Crystal record: MgNiSn2O6 (R3)

MgNiSn2O6 was built from MgFeSn2O6 (R3; itself a constructed crystal) by replacing Fe by Ni.

r2SCAN: meta-GGA DFT (our DFT code), gave the structure
HSE06: hybrid DFT (our DFT code), at the r2SCAN geometry
PBEsol: plane-wave DFT (our DFT code), relaxed for itself
SevenNet-l3i5: machine-learned potential, relaxed for itself

Computing times, on virtual CPUs of a shared AMD EPYC server
Method | k-points | One run
r2SCAN (our DFT code) | 8×8×8 | 3.9 min on 1 CPU
r2SCAN (VASP) | 8×8×8 | not given
PBEsol (our DFT code) | 8×8×8 | 2.1 min on 1 CPU
MS0 (VASP) | 8×8×8 | not given
r2SCAN+rVV10 (our DFT code) | 8×8×8 | 2.2 min on 1 CPU
HSE06 (our DFT code) | 8×8×8 | 4.2 min on 16 CPUs
HSE06 (VASP) | 4×4×4 | not given
SevenNet-l3i5 | n/a | under 1 s on 1 CPU
PBEsol+DMFT (w2dynamics) | 8×8×8 | not given
One run is the wall time to compute the 10-atom cell from scratch, at fixed geometry with those k-points, plus any analysis of its bands, orbitals and charges, which differs between methods. DMFT's k-points and times are for primitive cells, which can have fewer atoms, and one run covers its bands and all the iterations of its loop.

Bulk MgNiSn2O6 was computed with parallel spins. At its relaxed geometry under PBEsol, the lower of two antiparallel starts ends within 15 meV per magnetic atom, so the true order is left open.

The crystal is trigonal, R3 (No. 146, hexagonal axes), with a = 5.255 Å, c = 14.035 Å. Its sites are O 9b (0.0313, 0.6624, 0.0604), 9b (0.3673, 0.0313, 0.2251); Mg 3a (0, 0, 0.9987); Ni 3a (0, 0, 0.2900); Sn 3a (0, 0, 0.4962), 3a (0, 0, 0.7899). Mg has 6 O at 2.05 to 2.18 Å; Ni has 6 O at 2.06 to 2.15 Å; Sn has 6 O at 2.03 to 2.13 Å.

At 0 K, SevenNet-l3i5 finds no imaginary vibration in a supercell of 80 atoms.

Property | r2SCAN | HSE06 | PBEsol | SevenNet-l3i5
Band gap (eV) | 2.17 | 3.55 | 0.93 | n/a
Formation energy (eV/atom) | −1.919 | n/a | −1.692 | n/a
Spin moment per atom (μB) | 0.20 | 0.20 | 0.20 | n/a
Volume per atom (Å³) | 11.19 | n/a | 11.18 | 11.62
Bulk modulus (GPa) | n/a | n/a | n/a | 146
Harmonic-mean electron mass (m_e) | 0.296 | 0.300 | 0.269 | n/a

In r2SCAN the valence edge is mainly O p and Ni d; the conduction edge is mainly Sn s and O s. Dynamical mean-field theory (PBEsol+DMFT in w2dynamics; U = 8.9 eV and J = 0.93 eV on Ni d; a static U of 8 eV on O p) describes the paramagnet at 600 K. Such results depend on U and J, and a gap is typically 0.6 eV off. The paramagnet is an insulator, whose gap is set by a wide band with few states. It has a gap of about 3.6 eV and unscreened d moments of up to 1.9 μB.